Relaxed surfaces of Eu2Mn5Al12 (R-3m)

Miller indices refer to the conventional cell with roughly a = 9.1 Å, c = 13.1 Å. A slab's termination, or an adsorbate's site, needn't be the most stable one. Unless it was free, the lattice is the bulk crystal's, which may come from another functional.

A (10-11) slab (24 Al, 4 Eu and 10 Mn atoms, net moment 27.8 μB), relaxed in RPBE with the first 19 atoms held:
38
Lattice="6.9192 0 0 -0.8368 6.8684 0 0 0 28.1032" pbc="T T F"
Eu 1.289 4.986 6.424
Al 1.661 1.482 6.489
Al 4.812 5.04 6.489
Al 4.314 0.563 6.776
Al 6.045 2.518 6.776
Al 3.566 2.97 8.022
Mn -0.796 6.832 8.213
Mn 2.573 0.732 8.831
Al 0.831 2.688 8.804
Mn 5.667 4.226 8.831
Al 3.515 5.719 8.804
Mn 5.262 1.467 9.447
Al 0.902 5.329 9.751
Al 0.88 0.959 10.796
Al 5.237 5.879 10.796
Al 3.587 0.18 11.124
Al 6.338 3.286 11.124
Eu 3.121 3.363 11.193
Mn 5.681 1.096 12.295
Al 0.866 2.156 13.332
Eu 0.46 5.72 13.303
Al 4.047 5.748 13.332
Al 3.492 1.277 13.723
Al 5.237 3.248 13.723
Al 2.714 3.724 14.864
Mn 6.12 0.707 15.032
Mn 1.765 1.444 15.634
Mn 4.863 4.942 15.634
Al 0.036 3.411 15.706
Al 2.7 6.421 15.706
Mn 4.41 2.222 16.194
Al 0.073 6.063 16.573
Al 0.1 1.663 17.697
Al 4.443 6.568 17.697
Al 2.733 0.861 17.978
Al 5.558 4.051 17.978
Eu 2.299 4.092 18.096
Mn 4.817 1.861 19.05

A (10-11) slab with O added as an adsorbate (24 Al, 4 Eu, 10 Mn and 1 O atoms, net moment 42.4 μB), relaxed in RPBE with the first 19 atoms held:
39
Lattice="6.9192 0 0 -0.8368 6.8684 0 0 0 28.1032" pbc="T T F"
Mn 4.82 1.859 6.555
Eu 2.3 4.09 7.497
Al 2.734 0.864 7.627
Al 5.556 4.05 7.627
Al 0.1 1.665 7.909
Al 4.442 6.568 7.909
Al 0.068 6.067 9.037
Mn 4.425 2.209 9.397
Al 0.044 3.419 9.896
Al 2.694 6.411 9.896
Mn 1.762 1.448 9.97
Mn 4.859 4.944 9.97
Mn 6.118 0.71 10.627
Al 2.75 3.692 10.739
Al 3.5 1.279 11.866
Al 5.237 3.239 11.866
Al 0.874 2.158 12.277
Eu 0.46 5.72 12.295
Al 4.046 5.74 12.277
Mn 5.685 1.094 13.314
Eu 3.104 3.373 14.384
Al 3.579 0.178 14.485
Al 6.352 3.295 14.49
Al 0.886 0.964 14.82
Al 5.246 5.866 14.795
Al 0.876 5.325 15.883
Mn 5.282 1.458 16.136
Al 3.52 5.724 16.748
Mn 2.568 0.692 16.814
Al 0.815 2.696 16.82
Mn 5.62 4.223 16.817
Mn 0.046 0.005 17.405
Al 3.559 2.934 17.533
Al 4.298 0.59 18.853
Al 6.035 2.533 18.875
Al 1.631 1.531 19.113
Al 4.998 5.15 19.119
Eu 1.421 4.993 19.258
O 3.554 5.925 19.899

A (10-11) slab with O added as an adsorbate (24 Al, 4 Eu, 10 Mn and 1 O atoms, net moment 41.5 μB), relaxed in RPBE with the first 19 atoms held:
39
Lattice="6.9192 0 0 -0.8368 6.8684 0 0 0 28.1032" pbc="T T F"
Mn 4.82 1.859 6.555
Eu 2.3 4.09 7.497
Al 2.734 0.864 7.627
Al 5.556 4.05 7.627
Al 0.1 1.665 7.909
Al 4.442 6.568 7.909
Al 0.068 6.067 9.037
Mn 4.425 2.209 9.397
Al 0.044 3.419 9.896
Al 2.694 6.411 9.896
Mn 1.762 1.448 9.97
Mn 4.859 4.944 9.97
Mn 6.118 0.71 10.627
Al 2.75 3.692 10.739
Al 3.5 1.279 11.866
Al 5.237 3.239 11.866
Al 0.874 2.158 12.277
Eu 0.46 5.72 12.295
Al 4.046 5.74 12.277
Mn 5.691 1.091 13.321
Eu 3.115 3.371 14.41
Al 3.572 0.172 14.474
Al 6.344 3.286 14.493
Al 0.891 0.972 14.82
Al 5.235 5.873 14.793
Al 0.901 5.324 15.892
Mn 5.273 1.423 16.121
Mn 5.644 4.251 16.735
Mn 2.586 0.733 16.779
Al 3.512 5.729 16.802
Al 0.801 2.693 16.868
Mn -0.766 6.848 17.325
Al 3.621 2.963 17.565
Al 4.367 0.605 18.849
Al 6.058 2.638 19.017
Al 1.664 1.448 19.101
Al 4.948 5.168 19.086
Eu 1.262 4.985 19.314
O 6.049 4.148 20.097

A (10-11) slab (24 Al, 4 Eu and 10 Mn atoms, net moment 0.5 μB), relaxed in RPBE with the first 19 atoms held:
38
Lattice="6.9192 0 0 -0.8368 6.8684 0 0 0 28.1032" pbc="T T F"
Mn 4.82 1.859 6.555
Eu 2.3 4.09 7.497
Al 2.734 0.864 7.627
Al 5.556 4.05 7.627
Al 0.1 1.665 7.909
Al 4.442 6.568 7.909
Al 0.068 6.067 9.037
Mn 4.425 2.209 9.397
Al 0.044 3.419 9.896
Al 2.694 6.411 9.896
Mn 1.762 1.448 9.97
Mn 4.859 4.944 9.97
Mn 6.118 0.71 10.627
Al 2.75 3.692 10.739
Al 3.5 1.279 11.866
Al 5.237 3.239 11.866
Al 0.874 2.158 12.277
Eu 0.46 5.72 12.295
Al 4.046 5.74 12.277
Mn 5.693 1.085 13.31
Eu 3.111 3.372 14.4
Al 3.584 0.178 14.481
Al 6.34 3.289 14.481
Al 0.879 0.965 14.81
Al 5.231 5.879 14.81
Al 0.894 5.335 15.853
Mn 5.256 1.473 16.154
Mn 2.569 0.73 16.774
Al 0.831 2.693 16.798
Mn 5.667 4.229 16.772
Al 3.51 5.718 16.798
Mn -0.806 6.844 17.395
Al 3.56 2.975 17.573
Al 4.311 0.567 18.814
Al 6.042 2.522 18.815
Al 1.676 1.497 19.113
Al 4.804 5.026 19.113
Eu 1.298 4.979 19.182

A (10-11) slab (24 Al, 4 Eu and 10 Mn atoms, net moment 41.9 μB), relaxed in RPBE with the first 25 atoms held:
38
Lattice="6.9192 0 0 -0.8368 6.8684 0 0 0 28.1032" pbc="T T F"
Mn 4.808 1.87 6.564
Eu 2.29 4.1 7.505
Al 2.722 0.865 7.63
Al 5.553 4.062 7.63
Al 0.079 1.685 7.929
Al 4.419 6.586 7.929
Al 0.054 6.08 9.031
Mn 4.42 2.214 9.396
Al 0.043 3.45 9.929
Al 2.663 6.409 9.929
Mn 1.75 1.46 9.954
Mn 4.844 4.955 9.954
Mn 6.118 0.71 10.627
Al 2.75 3.692 10.739
Al 3.5 1.279 11.866
Al 5.237 3.239 11.866
Al 0.874 2.158 12.277
Eu 0.46 5.72 12.295
Al 4.046 5.74 12.277
Mn 5.681 1.096 13.308
Eu 3.121 3.363 14.41
Al 3.587 0.18 14.479
Al 6.338 3.286 14.479
Al 0.88 0.959 14.807
Al 5.237 5.879 14.807
Al 0.901 5.329 15.855
Mn 5.265 1.465 16.156
Mn 2.574 0.732 16.771
Al 0.833 2.689 16.799
Mn 5.667 4.224 16.771
Al 3.514 5.716 16.799
Mn -0.797 6.833 17.392
Al 3.568 2.968 17.58
Al 4.316 0.561 18.826
Al 6.048 2.516 18.826
Al 1.663 1.48 19.114
Al 4.814 5.038 19.114
Eu 1.29 4.985 19.181

A (10-11) slab with O added as an adsorbate (24 Al, 4 Eu, 10 Mn and 1 O atoms, net moment 36.2 μB), relaxed in RPBE with the first 30 atoms held:
39
Lattice="6.9192 0 0 -0.8368 6.8684 0 0 0 28.1032" pbc="T T F"
Eu 1.29 4.985 6.431
Al 1.667 1.48 6.494
Al 4.815 5.035 6.494
Al 4.32 0.557 6.785
Al 6.052 2.513 6.785
Al 3.578 2.959 8.032
Mn -0.802 6.838 8.207
Mn 2.576 0.733 8.836
Al 0.838 2.696 8.809
Mn 5.666 4.222 8.836
Al 3.508 5.71 8.809
Mn 5.283 1.449 9.476
Al 0.874 5.354 9.765
Al 0.88 0.959 10.796
Al 5.237 5.879 10.796
Al 3.587 0.18 11.124
Al 6.338 3.286 11.124
Eu 3.121 3.363 11.193
Mn 5.681 1.096 12.295
Al 0.874 2.158 13.326
Eu 0.46 5.72 13.308
Al 4.046 5.74 13.326
Al 3.5 1.279 13.738
Al 5.237 3.239 13.738
Al 2.75 3.692 14.864
Mn 6.118 0.71 14.976
Mn 1.75 1.46 15.649
Mn 4.844 4.955 15.649
Al 0.043 3.45 15.675
Al 2.663 6.409 15.675
Mn 4.4 2.231 16.316
Al 0.012 6.117 16.477
Al 0.042 1.746 17.632
Al 4.355 6.615 17.632
Al 2.524 0.637 18.101
Eu 2.321 4.072 18.139
Al 5.755 4.286 18.101
O 0.543 5.646 18.227
Mn 4.675 1.988 18.773

A (10-11) slab with CO added as an adsorbate (24 Al, 1 C, 4 Eu, 10 Mn and 1 O atoms, net moment 35.9 μB), relaxed in RPBE with the first 30 atoms held:
40
Lattice="6.9192 0 0 -0.8368 6.8684 0 0 0 28.1032" pbc="T T F"
Eu 1.29 4.985 6.431
Al 1.667 1.48 6.494
Al 4.815 5.035 6.494
Al 4.32 0.557 6.785
Al 6.052 2.513 6.785
Al 3.578 2.959 8.032
Mn -0.802 6.838 8.207
Mn 2.576 0.733 8.836
Al 0.838 2.696 8.809
Mn 5.666 4.222 8.836
Al 3.508 5.71 8.809
Mn 5.283 1.449 9.476
Al 0.874 5.354 9.765
Al 0.88 0.959 10.796
Al 5.237 5.879 10.796
Al 3.587 0.18 11.124
Al 6.338 3.286 11.124
Eu 3.121 3.363 11.193
Mn 5.681 1.096 12.295
Al 0.874 2.158 13.326
Eu 0.46 5.72 13.308
Al 4.046 5.74 13.326
Al 3.5 1.279 13.738
Al 5.237 3.239 13.738
Al 2.75 3.692 14.864
Mn 6.118 0.71 14.976
Mn 1.75 1.46 15.649
Mn 4.844 4.955 15.649
Al 0.043 3.45 15.675
Al 2.663 6.409 15.675
Mn 4.411 2.221 16.249
Al 0.074 6.062 16.576
Al 0.079 1.687 17.679
Al 4.417 6.586 17.679
Al 2.717 0.836 17.943
Al 5.581 4.07 17.943
Eu 2.299 4.092 18.176
Mn 4.739 1.931 18.832
C 3.755 2.802 20.054
O 2.983 3.486 20.677

A (10-11) slab (24 Al, 4 Eu and 10 Mn atoms, net moment 27.9 μB), relaxed in RPBE with the first 30 atoms held:
38
Lattice="6.9192 0 0 -0.8368 6.8684 0 0 0 28.1032" pbc="T T F"
Eu 1.29 4.985 6.431
Al 1.667 1.48 6.494
Al 4.815 5.035 6.494
Al 4.32 0.557 6.785
Al 6.052 2.513 6.785
Al 3.578 2.959 8.032
Mn -0.802 6.838 8.207
Mn 2.576 0.733 8.836
Al 0.838 2.696 8.809
Mn 5.666 4.222 8.836
Al 3.508 5.71 8.809
Mn 5.283 1.449 9.476
Al 0.874 5.354 9.765
Al 0.88 0.959 10.796
Al 5.237 5.879 10.796
Al 3.587 0.18 11.124
Al 6.338 3.286 11.124
Eu 3.121 3.363 11.193
Mn 5.681 1.096 12.295
Al 0.874 2.158 13.326
Eu 0.46 5.72 13.308
Al 4.046 5.74 13.326
Al 3.5 1.279 13.738
Al 5.237 3.239 13.738
Al 2.75 3.692 14.864
Mn 6.118 0.71 14.976
Mn 1.75 1.46 15.649
Mn 4.844 4.955 15.649
Al 0.043 3.45 15.675
Al 2.663 6.409 15.675
Mn 4.422 2.211 16.219
Al 0.065 6.069 16.574
Al 0.081 1.682 17.675
Al 4.423 6.585 17.675
Al 2.712 0.823 17.981
Al 5.593 4.077 17.981
Eu 2.334 4.061 18.09
Mn 4.789 1.887 19.019

A (10-11) slab (24 Al, 4 Eu and 10 Mn atoms, net moment 46.1 μB), relaxed in r2SCAN with the first 19 atoms held:
38
Lattice="6.8944 0 0 -0.8597 6.8406 0 0 0 28.0579" pbc="T T F"
Eu 1.24 4.989 6.425
Al 1.643 1.551 6.468
Al 4.7 5.016 6.468
Al 4.283 0.57 6.794
Al 6.003 2.52 6.794
Al 3.51 2.986 7.972
Mn -0.839 6.823 8.115
Mn 2.53 0.736 8.809
Al 0.808 2.7 8.803
Mn 5.62 4.239 8.809
Al 3.456 5.702 8.803
Mn 5.202 1.493 9.469
Al 0.857 5.326 9.795
Al 0.842 0.983 10.792
Al 5.164 5.882 10.792
Al 3.54 0.175 11.119
Al 6.302 3.306 11.119
Eu 3.065 3.378 11.183
Mn 5.624 1.121 12.28
Al 0.831 2.232 13.291
Eu 0.413 5.718 13.284
Al 3.924 5.737 13.291
Al 3.427 1.311 13.711
Al 5.162 3.277 13.711
Al 2.643 3.751 14.81
Mn 6.076 0.722 14.982
Mn 1.692 1.487 15.607
Mn 4.77 4.977 15.607
Al -0.038 3.454 15.685
Al 2.603 6.447 15.685
Mn 4.313 2.278 16.193
Al 0.012 6.071 16.61
Al 0.03 1.707 17.668
Al 4.345 6.598 17.668
Al 2.654 0.876 17.954
Al 5.496 4.098 17.954
Eu 2.23 4.115 18.055
Mn 4.714 1.924 19.067

A (10-11) slab with F added as an adsorbate (24 Al, 4 Eu, 1 F and 10 Mn atoms, net moment 45.5 μB), relaxed in r2SCAN with the first 19 atoms held:
39
Lattice="6.8944 0 0 -0.8597 6.8406 0 0 0 28.0579" pbc="T T F"
Mn 4.719 1.919 6.504
Eu 2.235 4.11 7.509
Al 2.657 0.869 7.611
Al 5.504 4.096 7.611
Al 0.034 1.705 7.901
Al 4.347 6.595 7.901
Al 0.011 6.072 8.958
Mn 4.327 2.265 9.36
Al -0.024 3.454 9.879
Al 2.605 6.433 9.879
Mn 1.696 1.478 9.958
Mn 4.779 4.974 9.958
Mn 6.064 0.732 10.622
Al 2.68 3.718 10.753
Al 3.437 1.309 11.843
Al 5.164 3.267 11.843
Al 0.833 2.225 12.265
Eu 0.41 5.721 12.28
Al 3.931 5.737 12.265
Mn 5.629 1.112 13.293
Al 6.323 3.305 14.441
Eu 3.058 3.372 14.379
Al 3.533 0.169 14.46
Al 0.853 0.983 14.778
Al 5.161 5.871 14.756
Al 0.857 5.33 15.756
Mn 5.223 1.499 16.073
Mn 5.623 4.231 16.744
Al 3.441 5.657 16.726
Mn 2.528 0.726 16.806
Al 0.822 2.719 16.755
Mn -0.854 6.795 17.347
Al 3.526 2.967 17.636
Al 4.443 0.58 18.611
Al 6.058 2.6 18.8
Al 1.611 1.51 19.105
Al 4.692 5.018 19.087
Eu 1.252 5.089 19.242
F 1.759 0.372 20.438

A (10-11) slab with F added as an adsorbate (24 Al, 4 Eu, 1 F and 10 Mn atoms, net moment 46.5 μB), relaxed in r2SCAN with the first 19 atoms held:
39
Lattice="6.8944 0 0 -0.8597 6.8406 0 0 0 28.0579" pbc="T T F"
Mn 4.719 1.919 6.504
Eu 2.235 4.11 7.509
Al 2.657 0.869 7.611
Al 5.504 4.096 7.611
Al 0.034 1.705 7.901
Al 4.347 6.595 7.901
Al 0.011 6.072 8.958
Mn 4.327 2.265 9.36
Al -0.024 3.454 9.879
Al 2.605 6.433 9.879
Mn 1.696 1.478 9.958
Mn 4.779 4.974 9.958
Mn 6.064 0.732 10.622
Al 2.68 3.718 10.753
Al 3.437 1.309 11.843
Al 5.164 3.267 11.843
Al 0.833 2.225 12.265
Eu 0.41 5.721 12.28
Al 3.931 5.737 12.265
Mn 5.634 1.111 13.293
Eu 3.059 3.393 14.328
Al 3.541 0.156 14.438
Al 6.326 3.319 14.444
Al 0.846 0.99 14.771
Al 5.167 5.885 14.799
Al 0.847 5.336 15.791
Mn 5.226 1.494 16.048
Mn 2.542 0.733 16.727
Al 0.832 2.712 16.75
Mn 5.629 4.241 16.801
Al 3.465 5.705 16.776
Al 3.522 2.98 17.452
Mn 0.023 0.002 17.557
Al 4.323 0.707 18.624
Al 6.1 2.542 18.798
Al 1.713 1.58 19.074
Al 4.84 5.025 19.149
Eu 1.402 4.98 19.253
F 3.611 4.822 20.383

A (10-11) slab (24 Al, 4 Eu and 10 Mn atoms, net moment 46.2 μB), relaxed in r2SCAN with the first 19 atoms held:
38
Lattice="6.8944 0 0 -0.8597 6.8406 0 0 0 28.0579" pbc="T T F"
Mn 4.719 1.919 6.504
Eu 2.235 4.11 7.509
Al 2.657 0.869 7.611
Al 5.504 4.096 7.611
Al 0.034 1.705 7.901
Al 4.347 6.595 7.901
Al 0.011 6.072 8.958
Mn 4.327 2.265 9.36
Al -0.024 3.454 9.879
Al 2.605 6.433 9.879
Mn 1.696 1.478 9.958
Mn 4.779 4.974 9.958
Mn 6.064 0.732 10.622
Al 2.68 3.718 10.753
Al 3.437 1.309 11.843
Al 5.164 3.267 11.843
Al 0.833 2.225 12.265
Eu 0.41 5.721 12.28
Al 3.931 5.737 12.265
Mn 5.632 1.113 13.288
Al 3.541 0.159 14.446
Al 6.318 3.307 14.446
Eu 3.056 3.385 14.36
Al 0.844 0.987 14.773
Al 5.159 5.879 14.773
Al 0.856 5.326 15.767
Mn 5.203 1.49 16.092
Mn 2.531 0.733 16.756
Al 0.812 2.7 16.762
Mn 5.622 4.237 16.755
Al 3.456 5.697 16.762
Mn -0.84 6.822 17.448
Al 3.511 2.984 17.587
Al 4.283 0.567 18.772
Al 6.004 2.519 18.771
Al 1.645 1.552 19.097
Eu 1.241 4.984 19.138
Al 4.7 5.012 19.098

A (10-11) slab (24 Al, 4 Eu and 10 Mn atoms, net moment 46.1 μB), relaxed in r2SCAN with the first 13 atoms held:
38
Lattice="6.8944 0 0 -0.8597 6.8406 0 0 0 28.0579" pbc="T T F"
Al 0.842 0.983 12.042
Al 5.164 5.882 12.042
Al 3.54 0.175 12.369
Al 6.302 3.306 12.369
Eu 3.065 3.378 12.433
Mn 5.624 1.121 13.53
Al 0.833 2.225 14.543
Eu 0.41 5.721 14.528
Al 3.931 5.737 14.543
Al 3.437 1.309 14.965
Al 5.164 3.267 14.965
Al 2.68 3.718 16.055
Mn 6.064 0.732 16.185
Al 1.643 1.551 7.718
Eu 1.24 4.989 7.675
Al 4.7 5.016 7.718
Al 4.283 0.57 8.044
Al 6.003 2.52 8.044
Al 3.51 2.986 9.222
Mn -0.839 6.823 9.365
Mn 2.53 0.736 10.059
Al 0.808 2.7 10.053
Mn 5.62 4.239 10.059
Al 3.456 5.702 10.053
Mn 5.202 1.493 10.719
Al 0.857 5.326 11.045
Mn 1.696 1.478 16.85
Mn 4.779 4.974 16.85
Al -0.024 3.454 16.929
Al 2.605 6.433 16.929
Mn 4.327 2.265 17.448
Al 0.011 6.072 17.85
Al 0.034 1.705 18.907
Al 4.347 6.595 18.907
Al 2.657 0.869 19.197
Al 5.504 4.096 19.197
Eu 2.235 4.11 19.299
Mn 4.719 1.919 20.303

A (0001) slab (36 Al, 6 Eu and 15 Mn atoms, net moment 68.1 μB), relaxed in r2SCAN with the first 19 atoms held:
57
Lattice="9.122 0 0 -4.561 7.8999 0 0 0 27.6118" pbc="T T F"
Eu 0 5.267 12.179
Al -1.294 2.255 12.386
Al 1.294 2.255 12.386
Al -3.256 5.652 12.386
Al 3.256 5.652 12.386
Al -1.961 7.893 12.386
Al 1.961 7.893 12.386
Eu 4.561 2.633 12.514
Mn 0 0 13.622
Al -2.22 3.985 14.373
Al 2.22 3.985 14.373
Al 0 7.83 14.373
Mn 0 2.682 14.585
Mn -2.238 6.559 14.585
Mn 2.238 6.559 14.585
Al 2.088 1.205 14.801
Al 7.034 1.205 14.801
Al 4.561 5.489 14.801
Mn 0 5.267 15.433
Eu 0 0 7.699
Al 3.247 0.378 7.9
Al 5.875 0.378 7.9
Al 1.951 2.623 7.9
Al 7.171 2.623 7.9
Al 3.265 4.899 7.9
Al 5.857 4.899 7.9
Eu 0 5.267 8.01
Mn 4.561 2.633 9.115
Al 0 2.571 9.857
Al -2.334 6.614 9.857
Al 2.334 6.614 9.857
Mn 2.246 1.297 10.169
Mn 6.876 1.297 10.169
Mn 4.561 5.306 10.169
Al 4.561 0.197 10.324
Al 2.451 3.852 10.324
Al 6.671 3.852 10.324
Mn 0 0 10.971
Eu 4.561 2.633 16.624
Al -1.31 2.994 16.836
Al 1.31 2.994 16.836
Al -2.623 5.269 16.836
Al 2.623 5.269 16.836
Al -1.313 7.537 16.836
Al 1.313 7.537 16.836
Eu 0 0 16.983
Mn 0 5.267 18.131
Mn 4.561 0.091 19.05
Al 2.273 1.312 18.958
Al 6.849 1.312 18.958
Mn 2.359 3.905 19.05
Mn 6.763 3.905 19.05
Al 4.561 5.276 18.958
Al 0 2.804 19.267
Al -2.133 6.498 19.267
Al 2.133 6.498 19.267
Mn 4.561 2.633 19.755

A (11-23) slab (48 Al, 8 Eu and 20 Mn atoms, net moment 94.6 μB), relaxed in r2SCAN with the first 27 atoms held:
76
Lattice="6.8944 0 0 -0.8597 14.6019 0 0 0 28.6455" pbc="T T F"
Al 1.693 3.612 12.518
Eu 1.269 10.873 12.582
Al 4.79 10.88 12.603
Al 0.267 1.194 12.732
Mn 2.551 6.043 12.683
Mn 5.624 13.321 12.742
Eu 3.925 1.227 12.822
Al 3.54 8.389 13.001
Al 6.024 3.626 13.642
Mn 5.221 6.39 13.615
Al 0.842 7.79 13.634
Al 3.437 12.819 14.1
Al 0.833 13.826 14.153
Mn 5.624 9.126 14.305
Al 3.54 4.477 14.459
Al 0.842 5.344 14.546
Mn 6.064 11.74 14.911
Al 3.437 10.393 15.004
Al 5.164 14.552 15.011
Al 0.833 9.666 15.702
Eu 1.269 2.325 15.767
Al 4.79 2.332 15.787
Mn 5.624 4.773 15.926
Al 6.302 7.248 15.917
Mn 1.691 12.097 15.868
Eu 3.065 7.281 16.007
Al 2.68 14.443 16.186
Al 5.133 0.757 7.79
Al 2.571 1.881 7.86
Mn -0.502 11.568 7.928
Al 0.029 2.468 8.503
Al 4.264 12.897 8.537
Mn 0.02 14.261 8.508
Al 5.642 4.794 9.339
Eu 2.108 4.877 9.312
Al 1.703 12.148 9.286
Mn 6.427 7.273 9.485
Mn 2.515 14.595 9.503
Al 0.439 9.743 9.56
Eu 3.945 9.779 9.595
Al 4.385 2.378 9.833
Mn 6.065 0.324 10.448
Al 1.681 1.739 10.427
Al 5.995 12.178 10.468
Al 4.268 6.771 10.867
Al 1.715 7.792 10.925
Mn 6.487 3.067 11.123
Al 3.538 13.007 11.258
Al 0.851 13.878 11.365
Mn 0.039 5.692 11.708
Al 4.313 4.355 11.791
Al 6.016 8.508 11.818
Mn 4.307 12.451 16.791
Al -0.033 13.817 16.845
Al 5.163 9.647 16.852
Al 3.446 4.312 17.27
Al 0.818 5.299 17.349
Mn 5.62 0.582 17.485
Al 2.638 10.439 17.665
Al 0.007 11.378 17.777
Mn 6.088 3.179 18.099
Al 3.453 1.828 18.18
Al 5.167 6.067 18.234
Al 0.834 1.095 18.864
Mn 1.755 3.554 19.017
Eu 0.397 8.397 19.059
Al 3.855 8.381 19.081
Mn 4.786 10.8 19.215
Al 5.442 13.317 19.155
Al 2.582 6.012 19.333
Eu 2.201 13.298 19.258
Mn 4.319 3.877 19.946
Al -0.026 5.251 20.029
Al 5.145 1.095 20.109
Al 2.59 1.824 20.77
Al 0.018 2.83 20.879

A (11-20) slab (36 Al, 6 Eu and 15 Mn atoms, net moment 69.7 μB), relaxed in r2SCAN with the first 23 atoms held:
57
Lattice="6.8944 0 0 1.7194 10.1962 0 0 0 28.4873" pbc="T T F"
Al 5.193 1.47 11.635
Al 3.458 8.76 11.624
Al 0.871 5.121 12.291
Al 2.495 1.085 12.417
Al 6.062 9.161 12.55
Mn 8.165 7.662 12.568
Mn 7.305 2.564 12.653
Al 5.202 4.063 12.671
Al 3.354 6.184 12.803
Al 0.011 0.023 12.93
Al 2.598 3.662 13.596
Al 6.052 6.568 13.585
Al 1.244 1.582 14.891
Eu 4.765 1.56 14.891
Mn 6.865 4.045 14.891
Mn 4.343 5.066 14.891
Mn 1.673 6.061 14.891
Al 7.487 8.517 14.891
Eu 3.829 8.613 14.891
Al 2.598 3.662 16.185
Al 6.052 6.568 16.196
Al 0.011 0.023 16.852
Al 3.354 6.184 16.978
Al 0.018 0.009 7.713
Mn 0.459 2.596 7.896
Al 3.331 6.017 8.024
Mn 8.136 7.639 8.029
Al 5.295 4.215 8.063
Al 6.087 9.19 8.073
Al 2.492 1.055 8.225
Al 0.875 5.105 8.311
Al 5.152 1.526 8.919
Al 3.509 8.685 8.922
Eu 2.997 3.503 10.325
Al 6.625 3.465 10.336
Eu 5.63 6.676 10.309
Mn 7.731 9.151 10.324
Mn 5.2 10.167 10.323
Mn 0.815 0.974 10.392
Al 2.104 6.65 10.351
Mn 7.323 2.58 17.126
Al 5.192 4.088 17.164
Mn 8.147 7.642 17.229
Al 6.033 9.167 17.217
Al 2.537 1.082 17.34
Al 0.868 5.115 17.607
Al 5.184 1.487 18.147
Al 3.451 8.743 18.17
Mn 0.792 0.996 19.274
Mn 7.748 9.191 19.288
Al 6.494 3.455 19.508
Eu 2.992 3.478 19.585
Eu 5.6 6.706 19.576
Al 2.166 6.763 19.57
Mn 5.238 10.137 19.618
Al 3.079 9.064 20.75
Al 5.472 1.27 20.755

A (10-11) slab (24 Al, 4 Eu and 10 Mn atoms, net moment 45.9 μB), relaxed in r2SCAN with the first 13 atoms held:
38
Lattice="6.8944 0 0 -0.8597 6.8406 0 0 0 27.96" pbc="T T F"
Mn 5.221 1.476 11.73
Al 0.833 5.347 12.052
Al 0.842 0.983 13.041
Al 5.164 5.882 13.041
Al 3.54 0.175 13.367
Al 6.302 3.306 13.367
Eu 3.065 3.378 13.432
Mn 5.624 1.121 14.528
Al 0.833 2.225 15.542
Eu 0.41 5.721 15.527
Al 3.931 5.737 15.542
Al 3.437 1.309 15.964
Al 5.164 3.267 15.964
Mn 6.518 0.332 7.833
Eu 1.235 4.993 8.634
Al 1.728 1.533 8.689
Al 4.729 4.934 8.689
Al 4.259 0.576 9.105
Al 5.994 2.543 9.105
Al 3.509 2.986 10.271
Mn -0.821 6.806 10.401
Mn 2.546 0.738 11.068
Al 0.831 2.71 11.06
Mn 5.62 4.222 11.068
Al 3.449 5.678 11.06
Al 2.64 3.753 17.045
Mn 6.077 0.721 17.241
Mn 1.71 1.488 17.866
Al -0.016 3.457 17.926
Mn 4.772 4.958 17.866
Al 2.603 6.425 17.926
Mn 4.309 2.281 18.489
Al 0 6.082 18.867
Al 0.011 1.719 19.94
Al 4.33 6.615 19.94
Al 2.674 0.834 20.2
Al 5.541 4.083 20.2
Eu 2.197 4.144 20.279

A (13-41) slab (60 Al, 10 Eu and 25 Mn atoms, net moment 116.6 μB), relaxed in r2SCAN with the first 34 atoms held:
95
Lattice="10.3402 0 0 2.8772 14.3414 0 0 0 26.108" pbc="T T F"
Mn 1.427 5.713 11.1
Mn 6.597 5.686 11.179
Mn 6.962 13.5 11.351
Al 2.857 3.587 11.459
Al 9.169 5.625 11.451
Al 11.451 13.805 11.453
Al 7.709 7.943 11.688
Al 6.881 10.653 11.773
Eu 1.21 0.772 11.892
Al 2.538 7.82 12.054
Mn 4.623 1.811 12.241
Al 9.493 9.962 12.505
Eu 8.009 2.758 12.558
Al 4.323 9.923 12.62
Al 5.151 7.258 12.702
Al 11.037 4.206 13.044
Al 2.853 12.274 13.008
Al 9.175 14.331 12.995
Mn 5.21 4.329 13.085
Mn 5.451 12.132 13.342
Mn 10.621 12.159 13.262
Mn 2.939 5.604 13.513
Al 7.427 5.909 13.615
Al 12.051 10.033 13.621
Al 8.023 12.071 13.613
Al 3.685 0.047 13.85
Al 2.857 2.757 13.935
Eu 10.404 7.217 14.054
Al 11.732 14.265 14.216
Mn 3.476 8.257 14.403
Al 5.469 2.066 14.667
Eu 6.863 9.204 14.72
Al 10.639 2.027 14.783
Al 4.005 13.703 14.864
Mn 9.901 3.379 7.832
Al 7.611 9.243 7.775
Eu 2.82 4.283 8.21
Al 9.406 11.312 8.229
Al 10.132 8.497 8.269
Al 4.253 11.381 8.318
Al 1.188 1.502 8.61
Al 5.755 5.673 8.715
Al 8.027 13.687 8.661
Mn 10.303 5.801 8.894
Mn 5.433 13.673 8.909
Mn 10.601 13.501 8.952
Al 2.872 13.5 9.133
Al 2.123 7.438 9.173
Al 6.819 11.456 9.192
Mn 8.058 7.1 9.296
Al 8.01 4.309 9.419
Al 8.873 1.513 9.575
Eu 5.151 8.672 9.752
Al 3.681 1.4 9.855
Mn 8.6 9.703 10.108
Al 5.449 3.474 10.337
Eu 12.028 10.649 10.258
Al 10.616 3.488 10.398
Al 6.302 0.824 10.484
Al 3.987 5.849 10.806
Al 10.329 7.902 10.835
Al 4.69 12.084 10.883
Mn 9.221 12.194 10.908
Al 9.181 4.424 15.152
Al 5.144 6.442 15.179
Al 9.844 10.606 15.208
Mn 4.041 10.774 15.235
Mn 1.426 4.244 15.484
Mn 6.595 4.3 15.465
Mn 12.114 12.056 15.582
Al 8.034 2.115 15.738
Al 3.995 4.155 15.827
Al 6.296 12.353 15.827
Al 2.535 6.479 16.109
Al 12.025 9.168 16.154
Eu 9.267 13.664 16.28
Al 7.748 6.46 16.454
Mn 9.879 0.398 16.611
Eu 2.838 1.31 16.95
Al 4.315 8.511 16.869
Al 9.446 8.457 16.982
Al 10.324 5.747 17.187
Mn 10.369 2.951 17.304
Al 3.997 12.827 17.321
Al 5.891 2.583 17.359
Al 8.037 10.825 17.451
Mn 5.461 10.674 17.603
Mn 8.1 4.075 17.679
Mn 10.589 10.718 17.776
Al 2.259 4.384 17.978
Al 6.823 8.51 17.991
Al 2.852 10.634 17.969
Al 11.758 12.983 18.138
Al 8.196 1.399 18.275
Eu 5.173 5.712 18.387
